Relaxed structures: Fdd2 PtF4(010) on Pnma SnSe(100)

3 cells of PtF4(010) on 4 of SnSe(100), with [100] along [001]; the film is strained by −0.2% and −0.9% in the plane and +0.9% along its normal. The learned potential PET-MAD placed the film on the substrate, for up to three pairs of terminations. DFT then relaxed up to 6 Å on each side of the interface, with the rest of the substrate held and the rest of the film rigid, and the same atoms of each slab alone.

The interface (96 F, 24 Pt, 32 Se and 32 Sn atoms), relaxed in r2SCAN+rVV10:
184
Lattice="0 9.2161 0 -8.2244 -4.6081 0 0 0 56" pbc="T T F"
Sn -5.156 -0.482 7.032
Sn -1.044 -0.482 7.032
Sn -5.156 4.126 7.032
Sn -1.044 4.126 7.032
Se -7.212 -2.338 7.337
Se -7.212 2.27 7.337
Se -3.1 2.27 7.337
Se -3.1 6.878 7.337
Se -5.158 -0.033 9.734
Se -1.046 -0.033 9.734
Se -5.158 4.575 9.734
Se -1.046 4.575 9.734
Sn -7.215 -2.798 10.036
Sn -7.215 1.81 10.036
Sn -3.103 1.81 10.036
Sn -3.103 6.418 10.036
Sn -5.14 -1.739 12.796
Sn -5.14 2.869 12.796
Sn -1.028 2.869 12.796
Sn -1.028 7.477 12.796
Se -7.196 0.089 13.131
Se -3.084 0.089 13.131
Se -7.196 4.697 13.131
Se -3.084 4.697 13.131
Se -5.14 -2.216 15.521
Se -5.14 2.393 15.521
Se -1.028 2.393 15.521
Se -1.028 7.001 15.521
Sn -7.196 0.565 15.856
Sn -3.084 0.565 15.856
Sn -7.196 5.173 15.856
Sn -3.084 5.173 15.856
Sn -5.14 -0.565 18.539
Sn -1.028 -0.565 18.539
Sn -5.14 4.043 18.539
Sn -1.028 4.043 18.539
Se -7.196 -2.393 18.874
Se -7.196 2.215 18.874
Se -3.084 2.216 18.874
Se -3.084 6.824 18.874
Se -5.14 -0.089 21.264
Se -1.028 -0.089 21.264
Se -5.14 4.52 21.264
Se -1.028 4.519 21.264
Sn -7.196 -2.869 21.599
Sn -7.196 1.739 21.599
Sn -3.084 1.739 21.599
Sn -3.084 6.347 21.599
Sn -5.144 -1.504 24.161
Sn -5.241 2.769 24.375
Sn -0.873 2.757 24.421
Se -3.072 4.518 24.421
Sn -1.173 7.654 24.376
Se -7.183 0.135 24.73
Se -3.175 0.286 24.706
Se -7.356 4.681 25.266
Se -5.015 -2.107 26.98
Se -4.96 2.703 27.035
Sn -3.396 5.06 26.981
Se -1.533 6.937 26.959
Se -1.166 2.712 27.195
Sn -7.223 -3.274 27.736
Sn -7.38 1.104 27.816
Sn -3.237 0.762 28.087
F -6.136 4.725 28.779
F -0.471 0.195 28.929
F -5.519 0.218 29.011
F -2.966 4.798 29.015
F -7.109 -2.045 29.505
F -7.4 2.328 29.64
F -3.926 2.149 29.703
F -1.793 7.241 29.797
Pt -5.731 -1.025 30.528
Pt -0.388 8.268 30.533
Pt -2.893 3.542 30.583
F -1.611 0.298 31.262
F -7.108 4.768 31.326
F -1.593 4.854 31.331
F -4.294 0.036 31.387
F -5.651 2.4 31.948
F -0.168 2.537 32.032
F -5.71 -2.255 32.076
F -3.019 7.052 32.114
F -0.264 7.136 32.136
F -2.876 2.397 32.188
Pt -7.219 -3.264 32.905
Pt -4.426 1.311 32.887
Pt -1.724 5.97 32.934
F -5.809 0.213 33.566
F -3.022 4.811 33.646
F -0.309 0.248 33.707
F -5.794 4.779 33.733
F -2.999 0.195 33.761
F -0.271 4.82 33.752
F -7.136 -2.093 34.48
F -4.373 -2.077 34.524
F -7.095 2.522 34.511
F -4.399 2.522 34.458
F -1.621 2.534 34.512
F -1.657 7.106 34.541
Pt -3.106 -0.953 35.336
Pt -5.847 3.655 35.336
Pt -0.364 3.655 35.336
F -7.135 0.19 36.172
F -4.347 0.208 36.162
F -1.652 0.19 36.172
F -7.089 4.816 36.162
F -4.394 4.798 36.172
F -1.606 4.816 36.162
F -5.708 -2.079 36.934
F -5.761 2.499 36.928
F -2.967 2.529 36.934
F -0.278 2.499 36.928
F -3.019 7.107 36.928
F -0.225 7.137 36.934
Pt -7.215 1.356 37.756
Pt -1.732 1.356 37.756
Pt -4.474 5.964 37.756
F -5.768 0.191 38.576
F -2.95 0.21 38.615
F -0.285 0.191 38.576
F -5.691 4.818 38.615
F -3.027 4.799 38.576
F -0.208 4.819 38.615
F -7.058 -2.105 39.321
F -4.317 2.503 39.321
F -1.575 7.111 39.321
F -4.392 -2.115 39.366
F -7.134 2.493 39.366
F -1.651 2.493 39.366
Pt -5.847 -0.953 40.178
Pt -3.106 3.655 40.178
Pt -0.364 8.263 40.178
F -7.089 0.208 41.004
F -4.394 0.19 41.014
F -1.606 0.208 41.004
F -7.135 4.798 41.014
F -4.347 4.816 41.004
F -1.652 4.798 41.014
F -5.761 -2.109 41.77
F -5.708 2.529 41.776
F -3.019 2.499 41.77
F -0.225 2.529 41.776
F -2.967 7.137 41.776
F -0.278 7.107 41.77
Pt -7.215 -3.252 42.598
Pt -4.474 1.356 42.598
Pt -1.732 5.964 42.598
F -5.763 0.266 43.402
F -0.28 0.266 43.402
F -3.022 4.874 43.402
F -3.085 0.202 43.528
F -5.826 4.81 43.528
F -0.343 4.81 43.528
F -7.146 -2.086 44.191
F -4.405 2.522 44.191
F -1.664 7.13 44.191
F -4.469 -2.014 44.609
F -7.21 2.594 44.609
F -1.727 2.594 44.609
Pt -2.992 -0.96 45.141
Pt -5.733 3.648 45.141
Pt -0.25 3.648 45.141
F -6.892 0.178 45.641
F -1.409 0.178 45.641
F -4.151 4.786 45.641
F -4.101 0.168 46.282
F -6.842 4.776 46.282
F -1.359 4.776 46.282
F -8.115 -2.083 46.679
F -5.373 2.526 46.679
F -2.631 7.134 46.679
Pt -5.865 0.64 47.317
Pt -0.382 0.64 47.317
Pt -3.123 5.249 47.317
F -6.189 -1.07 48.033
F -7.447 1.394 47.96
F -1.964 1.394 47.96
F -3.447 3.538 48.033
F -4.705 6.002 47.96
F -0.706 8.146 48.033
F -7.513 -3.588 48.767
F -4.771 1.02 48.767
F -2.03 5.628 48.767

The strained slab of Fdd2 PtF4(010) alone (96 F and 24 Pt atoms), relaxed in r2SCAN+rVV10:
120
Lattice="0 9.2161 0 -8.2244 -4.6081 0 0 0 33.6" pbc="T T F"
F -3.751 -0.795 7.183
F -6.471 3.816 7.195
F -0.982 3.788 7.193
F -6.451 -0.869 7.631
F -3.683 3.716 7.605
F -0.95 8.329 7.621
F -7.615 1.585 8.247
F -4.908 6.197 8.238
F -2.135 1.575 8.262
Pt -4.898 -1.19 8.602
Pt -7.625 3.415 8.605
Pt -2.144 3.409 8.602
F -7.575 -3.752 8.987
F -4.82 0.863 8.977
F -2.082 5.464 8.971
F -3.233 -1.346 9.791
F -5.969 3.27 9.81
F -0.502 3.266 9.822
F -6.074 -1.574 10.197
F -3.334 3.041 10.192
F -0.583 7.635 10.196
Pt -4.88 1.883 10.645
Pt -2.142 6.489 10.636
Pt -7.626 -2.723 10.652
F -6.348 0.834 11.22
F -0.871 0.834 11.22
F -3.616 5.444 11.203
F -3.529 0.667 11.502
F -6.273 5.281 11.509
F -0.791 5.281 11.506
F -7.592 -1.629 12.311
F -4.801 -1.563 12.336
F -7.541 3.045 12.334
F -4.855 2.976 12.303
F -2.059 3.047 12.331
F -2.119 7.582 12.294
Pt -3.532 -0.446 13.134
Pt -6.273 4.162 13.134
Pt -0.79 4.162 13.134
F -7.515 -3.894 13.96
F -7.562 0.696 13.97
F -4.774 0.714 13.96
F -2.079 0.696 13.97
F -4.82 5.304 13.97
F -2.032 5.322 13.96
F -6.135 -1.573 14.732
F -3.446 -1.602 14.726
F -6.187 3.006 14.726
F -3.393 3.035 14.732
F -0.705 3.006 14.726
F -0.652 7.643 14.732
Pt -4.9 -2.745 15.554
Pt -7.642 1.863 15.554
Pt -2.159 1.863 15.554
F -6.195 0.698 16.374
F -3.376 0.717 16.413
F -0.712 0.698 16.374
F -6.117 5.325 16.413
F -3.453 5.306 16.374
F -0.634 5.325 16.413
F -7.485 -1.598 17.119
F -4.743 3.01 17.119
F -2.002 7.618 17.119
F -4.819 -1.608 17.164
F -7.56 3 17.164
F -2.077 3 17.164
Pt -6.273 -0.446 17.976
Pt -3.532 4.162 17.976
Pt -0.79 8.77 17.976
F -7.562 -3.912 18.812
F -7.515 0.714 18.802
F -4.82 0.696 18.812
F -2.032 0.714 18.802
F -4.774 5.322 18.802
F -2.079 5.304 18.812
F -6.187 -1.602 19.568
F -3.393 -1.573 19.574
F -6.135 3.035 19.574
F -3.446 3.006 19.568
F -0.652 3.035 19.574
F -0.705 7.614 19.568
Pt -7.642 -2.745 20.396
Pt -4.9 1.863 20.396
Pt -2.159 6.471 20.396
F -6.189 0.772 21.2
F -0.707 0.772 21.2
F -3.448 5.38 21.2
F -3.511 0.709 21.325
F -6.252 5.317 21.325
F -0.769 5.317 21.325
F -7.573 -1.579 21.989
F -4.831 3.029 21.989
F -2.09 7.637 21.989
F -4.895 -1.507 22.407
F -7.637 3.101 22.407
F -2.154 3.101 22.407
Pt -3.418 -0.454 22.939
Pt -6.159 4.154 22.939
Pt -0.676 4.154 22.939
F -7.319 0.684 23.439
F -1.836 0.684 23.439
F -4.577 5.292 23.439
F -7.269 -3.934 24.08
F -4.527 0.674 24.08
F -1.786 5.282 24.08
F -3.058 -1.576 24.477
F -5.799 3.032 24.477
F -0.316 3.032 24.477
Pt -6.291 1.147 25.115
Pt -0.808 1.147 25.115
Pt -3.55 5.755 25.115
F -5.132 -2.708 25.758
F -6.615 -0.563 25.831
F -1.132 -0.563 25.831
F -7.873 1.901 25.758
F -2.39 1.901 25.758
F -3.874 4.045 25.831
F -7.939 -3.082 26.565
F -5.197 1.527 26.565
F -2.456 6.135 26.565
